Relaxed structures from a DFT study of Ir on Mo's site in free-standing monolayer 2H-MoS2

They can include metastable forms and reference structures, such as a clean host or a free molecule. Learned potentials proposed many of the starting structures, and made any amorphous part.

A slab (IrMo35S72, charge +2, net moment 1 μB), relaxed in r2SCAN+rVV10:
108
Lattice="19.0338 0 0 -9.5169 16.4837 0 0 0 19" pbc="T T F"
S 6.368 1.84 7.941
S 9.524 1.836 7.941
S 12.686 1.833 7.94
S 15.86 1.825 7.943
S 3.214 1.856 7.939
S -1.577 4.562 7.941
S 1.595 4.588 7.93
S 4.778 4.594 7.941
S 7.943 4.585 7.942
S 11.107 4.582 7.942
S 14.275 4.574 7.943
S -3.175 7.316 7.945
S -0.002 7.318 7.946
S 3.176 7.325 7.943
S 6.352 7.33 7.941
S 9.522 7.328 7.942
S 12.688 7.325 7.942
S -4.768 10.075 7.945
S -1.594 10.068 7.944
S 1.579 10.066 7.944
S 4.754 10.065 7.943
S 7.931 10.07 7.941
S 11.099 10.075 7.943
S -6.355 12.836 7.942
S -3.18 12.822 7.946
S -0.009 12.818 7.944
S 3.156 12.811 7.941
S 6.319 12.799 7.941
S 9.511 12.822 7.943
S 7.858 15.526 7.926
S -4.745 15.57 7.93
S -1.585 15.571 7.943
S 1.577 15.567 7.943
S 4.728 15.556 7.941
S 0.031 1.775 7.991
S -7.962 15.621 7.99
Mo 3.237 0.036 9.501
Mo 6.351 0.007 9.501
Mo 9.516 0.005 9.501
Mo 12.678 0.003 9.501
Mo -1.582 2.739 9.5
Mo 14.273 2.741 9.5
Mo 1.65 2.784 9.5
Mo 4.79 2.765 9.501
Mo 7.946 2.754 9.501
Mo 11.107 2.75 9.501
Mo 0.006 5.48 9.5
Mo 3.181 5.496 9.5
Mo 6.358 5.504 9.501
Mo 9.525 5.499 9.501
Mo 12.691 5.495 9.501
Mo 15.864 5.478 9.5
Mo -1.591 8.234 9.5
Mo 1.586 8.235 9.5
Mo 4.762 8.238 9.501
Mo 7.936 8.244 9.501
Mo 11.104 8.243 9.501
Mo 14.27 8.238 9.501
Mo -3.181 10.988 9.501
Mo -0.008 10.984 9.501
Mo 3.166 10.982 9.501
Mo 6.342 10.977 9.501
Mo 9.511 10.99 9.501
Mo 12.677 10.999 9.501
Mo -7.935 13.744 9.5
Mo -4.768 13.748 9.501
Mo -1.592 13.74 9.501
Mo 1.577 13.734 9.501
Mo 4.738 13.725 9.5
Mo 7.895 13.721 9.5
Ir 9.369 16.395 9.5
Mo 6.314 16.46 9.5
S 0.03 1.774 11.008
S -7.962 15.622 11.009
S 6.368 1.84 11.06
S 9.524 1.836 11.06
S 12.686 1.833 11.061
S 15.86 1.825 11.057
S 3.214 1.856 11.062
S -1.577 4.561 11.059
S 1.595 4.588 11.071
S 4.777 4.594 11.06
S 7.943 4.586 11.059
S 11.107 4.582 11.059
S 14.275 4.574 11.058
S -3.175 7.316 11.056
S -0.002 7.318 11.055
S 3.176 7.325 11.058
S 6.352 7.33 11.06
S 9.522 7.328 11.059
S 12.689 7.325 11.059
S -4.768 10.075 11.056
S -1.594 10.068 11.057
S 1.58 10.066 11.057
S 4.754 10.065 11.058
S 7.931 10.07 11.061
S 11.099 10.075 11.058
S -6.355 12.837 11.059
S -3.18 12.822 11.055
S -0.009 12.818 11.057
S 3.156 12.811 11.06
S 6.319 12.8 11.06
S 9.511 12.822 11.058
S 7.859 15.526 11.074
S -4.745 15.57 11.071
S -1.585 15.571 11.059
S 1.577 15.567 11.058
S 4.728 15.556 11.06

A slab (IrMo35S72, net moment 1 μB), relaxed in r2SCAN+rVV10:
108
Lattice="19.0338 0 0 -9.5169 16.4837 0 0 0 19" pbc="T T F"
S 6.375 1.835 7.944
S 9.527 1.833 7.943
S 12.688 1.83 7.944
S 3.235 1.866 7.934
S -1.573 4.572 7.931
S 1.593 4.571 7.929
S 4.775 4.601 7.945
S 7.943 4.586 7.944
S 11.111 4.581 7.945
S 14.282 4.577 7.948
S -3.171 7.322 7.946
S 0 7.316 7.949
S 3.17 7.324 7.942
S 6.35 7.332 7.943
S 9.523 7.331 7.944
S 12.692 7.329 7.944
S -4.763 10.078 7.945
S -1.592 10.069 7.943
S 1.576 10.064 7.943
S 4.746 10.061 7.943
S 7.929 10.073 7.942
S 11.102 10.081 7.946
S -6.347 12.839 7.938
S -3.177 12.823 7.947
S -0.01 12.813 7.943
S 3.148 12.805 7.941
S 6.309 12.792 7.943
S 9.515 12.827 7.948
S 4.714 15.548 7.942
S 7.808 15.499 7.899
S -4.738 15.573 7.923
S -1.58 15.565 7.94
S 1.573 15.561 7.942
S 0.026 1.693 8.043
S 15.858 1.819 7.95
S -7.963 15.64 8.01
Mo 3.273 0.071 9.499
Mo 11.109 2.748 9.5
Mo 14.273 2.743 9.501
Mo -1.603 2.774 9.501
Mo 1.685 2.769 9.5
Mo 4.798 2.77 9.499
Mo 7.95 2.753 9.499
Mo -3.16 5.489 9.501
Mo 0.007 5.476 9.5
Mo 3.17 5.5 9.5
Mo 6.359 5.507 9.499
Mo 9.526 5.5 9.5
Mo 12.695 5.497 9.5
Mo -4.759 8.244 9.5
Mo -1.588 8.238 9.5
Mo 1.585 8.236 9.5
Mo 4.755 8.237 9.5
Mo 7.935 8.247 9.5
Mo 11.107 8.247 9.499
Mo -6.347 11.003 9.499
Mo -3.176 10.989 9.499
Mo -0.008 10.983 9.5
Mo 3.159 10.978 9.5
Mo 6.331 10.972 9.5
Mo 9.511 10.994 9.499
Mo -7.919 13.737 9.499
Mo -1.588 13.737 9.499
Mo 1.572 13.728 9.5
Mo 4.725 13.717 9.5
Mo 7.884 13.707 9.5
Mo -4.763 13.751 9.499
Ir 9.325 16.274 9.5
Mo -3.157 16.477 9.499
Mo -0.001 16.482 9.5
Mo 3.152 16.477 9.501
Mo 6.283 16.46 9.501
S 0.026 1.693 10.957
S -7.962 15.639 10.988
S 6.374 1.835 11.054
S 9.526 1.833 11.057
S 12.687 1.83 11.058
S 15.859 1.819 11.051
S 3.235 1.865 11.064
S -1.573 4.572 11.07
S 1.593 4.571 11.071
S 4.775 4.601 11.054
S 7.943 4.585 11.055
S 11.11 4.582 11.055
S 14.281 4.578 11.054
S -3.172 7.323 11.055
S 0 7.316 11.052
S 3.17 7.323 11.058
S 6.35 7.332 11.056
S 9.523 7.331 11.055
S 12.692 7.329 11.056
S -4.763 10.079 11.054
S -1.593 10.069 11.057
S 1.575 10.064 11.057
S 4.746 10.061 11.057
S 7.929 10.073 11.057
S 11.102 10.081 11.052
S -6.346 12.839 11.06
S -3.178 12.823 11.051
S -0.011 12.814 11.057
S 3.148 12.805 11.06
S 6.31 12.792 11.057
S 9.515 12.827 11.051
S 4.714 15.548 11.059
S 7.808 15.498 11.101
S -4.738 15.573 11.075
S -1.581 15.565 11.058
S 1.572 15.561 11.058

A slab (IrMo35S72, net moment 1 μB), relaxed in r2SCAN+rVV10:
108
Lattice="19.0338 0 0 -9.5169 16.4837 0 0 0 19" pbc="T T F"
S -7.731 15.457 7.705
S 3.209 1.846 7.822
S -0.029 1.899 7.805
S -4.653 15.535 7.825
S 6.38 1.84 7.863
S 9.535 1.837 7.903
S 12.686 1.83 7.937
S -1.612 4.59 7.89
S 1.588 4.6 7.858
S 4.775 4.599 7.872
S 7.946 4.596 7.898
S 11.106 4.588 7.921
S 14.262 4.569 7.932
S -3.182 7.321 7.912
S -0.003 7.324 7.895
S 3.179 7.333 7.894
S 6.357 7.347 7.907
S 9.519 7.345 7.92
S 12.681 7.332 7.922
S -4.756 10.058 7.906
S -1.579 10.058 7.9
S 1.593 10.069 7.906
S 4.764 10.086 7.921
S 7.936 10.104 7.936
S 11.085 10.092 7.924
S -6.317 12.781 7.882
S -3.139 12.791 7.877
S 0.018 12.806 7.901
S 3.179 12.819 7.932
S -1.544 15.557 7.879
S 1.596 15.56 7.916
S 15.827 1.783 7.973
S 6.353 12.862 7.993
S 9.457 12.877 7.962
S 4.763 15.564 7.987
S 7.989 15.648 8.14
Ir 0.42 0.074 9.172
Mo -6.253 16.445 9.343
Mo 1.58 2.749 9.374
Mo 4.776 2.749 9.402
Mo 7.938 2.754 9.443
Mo 0.002 5.484 9.439
Mo 3.174 5.486 9.432
Mo 6.349 5.503 9.447
Mo -4.717 13.726 9.418
Mo -1.573 13.726 9.443
Mo -7.882 13.757 9.418
Mo -3.137 16.481 9.416
Mo 9.521 -0.002 9.457
Mo 14.256 2.75 9.506
Mo 11.098 2.755 9.478
Mo 17.401 2.777 9.454
Mo 9.517 5.507 9.47
Mo 12.684 5.504 9.482
Mo 15.857 5.496 9.471
Mo -4.759 8.241 9.472
Mo -1.586 8.232 9.459
Mo 1.587 8.231 9.453
Mo 4.759 8.24 9.462
Mo 7.934 8.257 9.477
Mo 11.1 8.258 9.479
Mo -6.337 10.984 9.461
Mo -3.163 10.978 9.453
Mo 0.002 10.976 9.459
Mo 3.165 10.98 9.477
Mo 6.337 10.988 9.495
Mo 9.52 11.023 9.495
Mo 1.579 13.726 9.475
Mo 4.726 13.727 9.53
Mo 3.14 16.481 9.498
Mo 7.889 13.778 9.612
Mo 6.273 16.472 9.623
S -0.037 1.719 10.867
S 3.178 1.807 10.918
S -7.873 15.591 10.887
S 6.341 1.83 10.976
S 9.502 1.833 11.015
S 1.587 4.533 10.974
S -1.574 4.585 11.017
S 4.757 4.561 10.982
S 7.924 4.58 11.009
S 11.093 4.589 11.033
S 14.269 4.597 11.043
S -3.169 7.327 11.025
S 0.005 7.306 11.005
S 3.17 7.303 11.004
S 6.343 7.323 11.018
S 9.515 7.335 11.032
S 12.686 7.339 11.034
S -4.749 10.077 11.02
S -1.584 10.062 11.015
S 1.577 10.052 11.02
S 4.746 10.055 11.034
S 7.939 10.085 11.044
S 11.112 10.093 11.036
S -6.312 12.837 10.983
S -3.16 12.817 10.997
S -0.011 12.807 11.017
S -4.722 15.566 10.959
S -1.584 15.563 10.997
S 1.552 15.559 11.036
S 12.662 1.839 11.053
S 15.855 1.867 11.082
S 3.133 12.793 11.053
S 6.296 12.781 11.087
S 9.555 12.876 11.056
S 4.654 15.548 11.104
S 7.663 15.458 11.295

A slab (IrMo35S72, net moment 1 μB), relaxed in r2SCAN+rVV10:
108
Lattice="19.0338 0 0 -9.5169 16.4837 0 0 0 19" pbc="T T F"
S -7.844 15.596 7.845
S 6.387 1.841 7.91
S 9.534 1.833 7.922
S 12.692 1.825 7.935
S 3.245 1.882 7.891
S -1.567 4.525 7.931
S 1.602 4.579 7.905
S 4.783 4.608 7.915
S 7.95 4.592 7.918
S 11.115 4.582 7.924
S 14.283 4.561 7.931
S -3.17 7.304 7.924
S -0.002 7.303 7.926
S 3.172 7.326 7.917
S 6.353 7.341 7.918
S 9.524 7.338 7.918
S 12.692 7.328 7.919
S -4.766 10.076 7.917
S -1.593 10.059 7.919
S 1.573 10.059 7.922
S 4.743 10.066 7.922
S 7.927 10.088 7.918
S 11.093 10.093 7.915
S -6.349 12.843 7.9
S -3.172 12.817 7.912
S -0.01 12.808 7.921
S 3.144 12.804 7.928
S 6.298 12.802 7.938
S 9.493 12.862 7.921
S 4.702 15.546 7.942
S 7.806 15.523 7.938
S -4.714 15.576 7.878
S -1.573 15.563 7.913
S 1.57 15.558 7.928
S 0.079 1.713 8.007
S 15.864 1.799 7.957
Mo 3.265 0.07 9.427
Mo -7.928 13.788 9.438
Mo -1.558 2.712 9.498
Mo 14.274 2.735 9.496
Mo 1.703 2.774 9.473
Mo 4.81 2.772 9.465
Mo 7.955 2.758 9.473
Mo 11.111 2.75 9.484
Mo 0.012 5.466 9.48
Mo 3.178 5.503 9.475
Mo 6.365 5.514 9.473
Mo 9.53 5.507 9.475
Mo 12.697 5.497 9.48
Mo 15.873 5.469 9.482
Mo -1.589 8.228 9.476
Mo 1.583 8.229 9.477
Mo 4.757 8.24 9.476
Mo 14.274 8.24 9.474
Mo 7.938 8.257 9.474
Mo 11.106 8.256 9.472
Mo -6.354 11.011 9.465
Mo -3.179 10.987 9.47
Mo -0.013 10.976 9.477
Mo 3.154 10.975 9.482
Mo 6.328 10.974 9.482
Mo 9.507 11.015 9.471
Mo -1.591 13.733 9.472
Mo 1.565 13.723 9.485
Mo 4.71 13.714 9.498
Mo 7.863 13.733 9.5
Mo -4.758 13.754 9.454
Mo 6.264 16.432 9.527
Mo -3.15 16.481 9.465
Mo -0.004 16.481 9.48
Mo 3.139 16.476 9.495
Ir 9.139 16.41 9.59
S -7.996 15.689 10.885
S 0.055 1.772 11.008
S 6.379 1.836 11.024
S 9.523 1.835 11.036
S 12.68 1.832 11.05
S 3.25 1.853 11.022
S -1.569 4.547 11.039
S 1.61 4.576 11.049
S 4.784 4.6 11.026
S 7.946 4.591 11.029
S 11.11 4.588 11.035
S 14.28 4.576 11.04
S -3.172 7.312 11.03
S -0.002 7.306 11.03
S 3.174 7.324 11.034
S 6.355 7.338 11.031
S 9.525 7.341 11.029
S 12.69 7.335 11.031
S -4.771 10.084 11.023
S -1.6 10.062 11.03
S 1.569 10.056 11.036
S 4.743 10.058 11.037
S 7.935 10.085 11.033
S 11.098 10.097 11.022
S -3.187 12.824 11.02
S -0.022 12.807 11.036
S 3.133 12.794 11.05
S 6.298 12.78 11.049
S -6.362 12.865 11.004
S 9.528 12.86 11.018
S -4.748 15.582 11.02
S -1.589 15.563 11.032
S 1.554 15.556 11.045
S 15.858 1.822 11.058
S 4.673 15.537 11.071
S 7.748 15.465 11.155

A slab (IrMo35S72, net moment 3 μB), relaxed in r2SCAN+rVV10:
108
Lattice="19.0338 0 0 -9.5169 16.4837 0 0 0 19" pbc="T T F"
S 3.192 1.82 7.934
S 6.355 1.829 7.943
S 9.517 1.831 7.944
S 12.68 1.829 7.943
S 15.843 1.82 7.934
S 0 1.89 7.882
S -1.592 4.608 7.91
S 1.593 4.608 7.91
S 4.765 4.585 7.938
S 7.934 4.581 7.944
S 11.101 4.581 7.944
S 14.27 4.585 7.938
S -3.175 7.335 7.94
S 0 7.34 7.936
S 3.176 7.335 7.94
S 6.348 7.331 7.948
S 12.686 7.331 7.948
S -1.586 10.076 7.947
S 1.587 10.076 7.947
S 0 12.818 7.95
S -1.579 15.563 7.948
S 1.58 15.563 7.948
S 9.517 7.33 7.952
S -4.758 10.074 7.954
S 4.759 10.074 7.954
S 7.934 10.078 7.963
S 11.101 10.078 7.963
S -6.338 12.817 7.966
S -3.167 12.815 7.955
S 3.168 12.815 7.955
S 6.339 12.817 7.966
S 9.517 12.827 7.991
S -7.903 15.571 8.003
S -4.733 15.551 7.951
S 4.734 15.551 7.951
S 7.904 15.571 8.003
Mo 1.611 2.782 9.45
Mo 17.423 2.782 9.45
Mo 3.238 0.004 9.517
Mo 9.517 0 9.503
Mo 15.797 0.004 9.517
Mo 7.934 2.748 9.5
Mo 11.101 2.748 9.5
Mo 4.768 2.753 9.492
Mo 14.267 2.753 9.493
Mo -3.171 5.501 9.49
Mo 0 5.499 9.478
Mo 3.172 5.502 9.49
Mo 6.347 5.497 9.499
Mo 9.517 5.495 9.502
Mo 12.688 5.497 9.499
Mo -4.757 8.24 9.504
Mo -1.586 8.244 9.498
Mo 1.587 8.244 9.498
Mo 4.758 8.24 9.504
Mo 7.931 8.241 9.51
Mo 11.104 8.241 9.51
Mo -6.338 10.983 9.518
Mo -3.167 10.984 9.509
Mo 0 10.987 9.505
Mo 3.168 10.984 9.509
Mo 6.339 10.983 9.518
Mo 9.517 10.985 9.527
Mo -7.894 13.717 9.547
Mo -4.744 13.728 9.518
Mo -1.58 13.734 9.508
Mo 1.581 13.734 9.508
Mo 4.745 13.728 9.518
Mo 7.895 13.717 9.547
Mo -3.158 16.48 9.506
Mo 3.159 16.48 9.506
Ir 9.517 16.168 9.631
S 0.001 1.737 10.923
S 3.169 1.849 11.04
S 15.865 1.849 11.04
S -1.577 4.574 11.038
S 1.578 4.574 11.038
S 4.757 4.583 11.049
S 14.278 4.583 11.049
S 0 7.32 11.047
S 6.348 1.837 11.055
S 9.517 1.835 11.057
S 12.686 1.837 11.055
S 7.931 4.579 11.056
S 11.104 4.579 11.056
S -3.168 7.322 11.054
S 3.169 7.322 11.054
S 6.343 7.322 11.06
S 9.517 7.321 11.063
S 12.692 7.322 11.06
S -4.749 10.063 11.067
S -1.582 10.066 11.061
S 1.583 10.066 11.061
S 4.75 10.063 11.067
S 7.927 10.064 11.074
S 11.108 10.064 11.074
S -6.314 12.797 11.088
S -3.157 12.812 11.069
S 0 12.816 11.064
S 3.158 12.812 11.069
S 6.315 12.797 11.088
S 9.517 12.808 11.09
S -7.842 15.537 11.118
S 7.843 15.537 11.118
S -4.721 15.562 11.077
S -1.576 15.567 11.063
S 1.577 15.567 11.063
S 4.722 15.562 11.077

A slab (IrMo35S72, net moment 3 μB), relaxed in r2SCAN+rVV10:
108
Lattice="19.0338 0 0 -9.5169 16.4837 0 0 0 19" pbc="T T F"
S 3.183 1.837 7.946
S 6.351 1.831 7.944
S 9.516 1.83 7.943
S 12.682 1.831 7.944
S 15.849 1.837 7.946
S -1.587 4.596 7.934
S 1.585 4.596 7.934
S 4.761 4.584 7.944
S 7.931 4.578 7.944
S 11.101 4.578 7.944
S 14.271 4.584 7.944
S -3.174 7.33 7.943
S -0.001 7.333 7.944
S 3.172 7.329 7.943
S 6.344 7.325 7.943
S 9.516 7.324 7.944
S 12.689 7.325 7.943
S -4.756 10.07 7.943
S -1.586 10.073 7.943
S 1.584 10.073 7.943
S 4.754 10.07 7.943
S 7.927 10.067 7.944
S 11.106 10.067 7.944
S -6.329 12.81 7.934
S -3.166 12.816 7.944
S -0.001 12.818 7.943
S 3.164 12.816 7.944
S 6.328 12.81 7.934
S 9.516 12.806 7.946
S -4.743 15.558 7.934
S -1.583 15.565 7.943
S 1.581 15.565 7.943
S 4.742 15.558 7.934
S -0.001 1.833 7.972
S -7.929 15.566 7.971
S 7.928 15.566 7.972
Ir 0 -0.001 9.503
Mo 3.227 0.007 9.5
Mo 9.516 -0.001 9.5
Mo 15.805 0.007 9.5
Mo 7.933 2.747 9.5
Mo 11.099 2.747 9.5
Mo 1.62 2.791 9.5
Mo 4.768 2.752 9.5
Mo 14.264 2.752 9.5
Mo 17.412 2.791 9.5
Mo -3.172 5.501 9.5
Mo -0.001 5.503 9.5
Mo 3.171 5.501 9.5
Mo 6.346 5.496 9.5
Mo 9.516 5.494 9.5
Mo 12.687 5.496 9.5
Mo -4.759 8.241 9.5
Mo -1.588 8.245 9.5
Mo 1.586 8.245 9.5
Mo 4.757 8.241 9.5
Mo 7.929 8.238 9.5
Mo 11.104 8.238 9.5
Mo -6.338 10.985 9.5
Mo -3.17 10.985 9.5
Mo -0.001 10.988 9.5
Mo 3.168 10.985 9.5
Mo 6.337 10.985 9.5
Mo 9.516 10.976 9.5
Mo -4.751 13.731 9.5
Mo -1.583 13.734 9.5
Mo 1.581 13.734 9.5
Mo 4.749 13.731 9.5
Mo 7.909 13.683 9.5
Mo 11.124 13.683 9.5
Mo -3.167 16.478 9.5
Mo 3.165 16.478 9.5
S -0.001 1.83 11.027
S -7.931 15.567 11.027
S 7.93 15.567 11.027
S 3.183 1.837 11.054
S 6.351 1.831 11.056
S 9.516 1.831 11.056
S 12.682 1.831 11.056
S 15.849 1.837 11.053
S -1.587 4.596 11.066
S 1.586 4.596 11.066
S 4.761 4.584 11.056
S 7.931 4.578 11.055
S 11.101 4.578 11.055
S 14.271 4.584 11.056
S -3.174 7.33 11.057
S -0.001 7.333 11.056
S 3.172 7.329 11.057
S 6.344 7.325 11.056
S 9.516 7.324 11.055
S 12.688 7.325 11.056
S -4.756 10.07 11.057
S -1.586 10.073 11.057
S 1.584 10.073 11.057
S 4.754 10.07 11.057
S 7.927 10.066 11.056
S 11.106 10.066 11.056
S -6.33 12.81 11.066
S -3.166 12.816 11.056
S -0.001 12.818 11.057
S 3.164 12.816 11.056
S 6.328 12.81 11.066
S 9.516 12.806 11.054
S -4.743 15.558 11.066
S -1.583 15.565 11.057
S 1.581 15.565 11.057
S 4.742 15.558 11.066

A slab (IrMo35S72, charge +1), relaxed in r2SCAN+rVV10:
108
Lattice="19.0338 0 0 -9.5169 16.4837 0 0 0 19" pbc="T T F"
S 6.385 1.84 7.943
S 9.531 1.834 7.941
S 12.689 1.828 7.937
S 15.868 1.812 7.941
S 3.257 1.878 7.929
S -1.564 4.54 7.939
S 1.607 4.576 7.922
S 4.788 4.608 7.942
S 7.951 4.59 7.942
S 11.114 4.583 7.94
S 14.282 4.567 7.94
S -3.172 7.31 7.943
S -0.001 7.308 7.944
S 3.175 7.326 7.939
S 6.356 7.337 7.942
S 9.526 7.335 7.943
S 12.692 7.329 7.94
S -4.773 10.083 7.947
S -1.6 10.067 7.942
S 1.572 10.062 7.942
S 4.746 10.062 7.943
S 7.93 10.076 7.943
S 11.097 10.086 7.946
S -3.19 12.829 7.949
S -0.018 12.814 7.943
S 3.144 12.803 7.94
S 6.302 12.786 7.942
S 9.506 12.834 7.949
S -6.367 12.859 7.947
S 4.708 15.545 7.94
S 7.802 15.491 7.898
S -4.751 15.585 7.927
S -1.586 15.569 7.941
S 1.569 15.561 7.941
S 0.062 1.721 8.015
S -7.994 15.673 8.02
Mo 6.356 0.002 9.501
Mo 9.514 0.001 9.499
Mo 3.257 0.091 9.502
Mo -1.565 2.717 9.495
Mo 11.115 2.749 9.497
Mo 14.279 2.732 9.495
Mo 1.708 2.775 9.497
Mo 4.814 2.779 9.499
Mo 7.958 2.758 9.499
Mo 0.014 5.466 9.495
Mo 3.18 5.503 9.497
Mo 6.368 5.513 9.499
Mo 9.532 5.503 9.499
Mo 12.699 5.494 9.496
Mo 15.874 5.468 9.494
Mo -1.59 8.23 9.496
Mo 1.585 8.231 9.497
Mo 4.759 8.239 9.5
Mo 11.108 8.25 9.5
Mo 14.273 8.24 9.497
Mo 7.939 8.25 9.501
Mo -3.184 10.991 9.499
Mo -0.014 10.981 9.499
Mo 3.157 10.977 9.5
Mo 6.332 10.971 9.502
Mo 9.506 10.999 9.503
Mo 12.673 11.013 9.501
Mo -1.596 13.74 9.501
Mo 1.568 13.728 9.5
Mo 4.721 13.714 9.501
Mo 7.871 13.716 9.502
Mo -7.946 13.769 9.503
Mo -4.776 13.762 9.502
Ir 9.262 16.338 9.5
Mo 6.297 16.441 9.498
Mo 3.15 16.481 9.498
S 0.06 1.725 10.979
S -3.171 7.308 11.048
S -0.002 7.306 11.047
S -7.996 15.676 10.983
S 6.385 1.841 11.057
S 9.532 1.835 11.057
S 12.691 1.83 11.056
S 15.868 1.815 11.05
S 3.255 1.881 11.069
S -1.565 4.54 11.05
S 1.605 4.577 11.071
S 4.786 4.609 11.056
S 7.951 4.59 11.056
S 11.116 4.582 11.054
S 14.284 4.567 11.05
S 3.173 7.325 11.057
S 6.355 7.336 11.058
S 9.527 7.333 11.057
S 12.694 7.327 11.055
S -4.771 10.08 11.052
S -1.599 10.064 11.053
S 1.571 10.06 11.055
S 4.744 10.061 11.059
S 7.929 10.074 11.062
S 11.098 10.084 11.057
S -3.188 12.827 11.053
S -0.017 12.813 11.056
S 3.143 12.803 11.061
S 6.301 12.787 11.061
S 9.505 12.835 11.057
S -6.367 12.858 11.058
S 4.708 15.548 11.058
S 7.801 15.495 11.102
S -4.75 15.586 11.076
S -1.585 15.569 11.059
S 1.569 15.562 11.057

A slab (IrMo35S72, charge +1, net moment 2 μB), relaxed in r2SCAN+rVV10:
108
Lattice="19.0338 0 0 -9.5169 16.4837 0 0 0 19" pbc="T T F"
S 6.357 1.834 7.943
S 9.522 1.832 7.942
S 12.692 1.831 7.943
S 15.867 1.828 7.946
S 3.193 1.851 7.942
S -1.583 4.591 7.941
S 1.595 4.61 7.932
S 4.77 4.589 7.942
S 7.938 4.578 7.943
S 11.108 4.576 7.943
S 14.278 4.576 7.943
S -3.174 7.328 7.943
S -0.001 7.336 7.943
S 3.176 7.334 7.942
S 6.348 7.324 7.942
S 9.521 7.32 7.943
S 12.692 7.321 7.942
S -4.762 10.074 7.944
S -1.591 10.077 7.943
S 1.583 10.075 7.943
S 4.754 10.066 7.942
S 7.928 10.058 7.942
S 11.107 10.062 7.943
S -6.348 12.825 7.933
S -3.179 12.824 7.946
S -0.005 12.823 7.943
S 3.164 12.817 7.943
S 6.322 12.797 7.932
S 9.51 12.793 7.942
S -4.764 15.568 7.933
S -1.589 15.571 7.944
S 1.584 15.568 7.944
S 4.749 15.559 7.941
S 0.022 1.869 7.952
S 7.91 15.531 7.953
S -8.019 15.619 8.017
Mo 3.212 0.026 9.5
Mo 6.341 0 9.5
Mo 9.517 0.002 9.5
Mo 12.689 -0.001 9.5
Ir 18.89 0.084 9.501
Mo 7.94 2.748 9.5
Mo 11.108 2.746 9.5
Mo 14.279 2.745 9.5
Mo -1.579 2.77 9.5
Mo 1.636 2.805 9.5
Mo 4.777 2.759 9.5
Mo -3.172 5.495 9.5
Mo 0.005 5.505 9.5
Mo 3.18 5.507 9.5
Mo 6.353 5.497 9.5
Mo 9.523 5.491 9.5
Mo 12.693 5.491 9.5
Mo -1.589 8.246 9.5
Mo 1.587 8.246 9.5
Mo 4.761 8.24 9.5
Mo 7.933 8.234 9.5
Mo 11.107 8.234 9.5
Mo 14.273 8.241 9.5
Mo -6.347 10.992 9.5
Mo -3.177 10.991 9.5
Mo -0.004 10.992 9.5
Mo 3.169 10.986 9.5
Mo 6.338 10.976 9.5
Mo 9.516 10.968 9.5
Mo -4.771 13.744 9.5
Mo -1.59 13.74 9.5
Mo 1.581 13.737 9.5
Mo 4.751 13.727 9.5
Mo 7.906 13.664 9.5
Mo 11.1 13.689 9.5
Mo 6.327 16.466 9.5
S 0.022 1.869 11.048
S 7.91 15.531 11.047
S -8.018 15.619 10.984
S 6.357 1.834 11.056
S 9.522 1.832 11.057
S 12.692 1.831 11.057
S 15.867 1.828 11.054
S 3.193 1.852 11.058
S -1.583 4.591 11.059
S 1.595 4.611 11.067
S 4.77 4.589 11.057
S 7.938 4.578 11.057
S 11.108 4.576 11.057
S 14.278 4.576 11.057
S -3.174 7.328 11.056
S -0.001 7.336 11.056
S 3.176 7.334 11.058
S 6.348 7.324 11.057
S 9.521 7.32 11.057
S 12.692 7.321 11.057
S -4.762 10.074 11.056
S -1.591 10.077 11.056
S 1.582 10.075 11.057
S 4.754 10.066 11.058
S 7.928 10.058 11.057
S 11.107 10.062 11.056
S -6.348 12.825 11.067
S -3.179 12.824 11.053
S -0.006 12.823 11.056
S 3.163 12.816 11.056
S 6.322 12.797 11.068
S 9.51 12.793 11.058
S -4.763 15.568 11.067
S -1.589 15.571 11.056
S 1.584 15.568 11.056
S 4.749 15.559 11.059
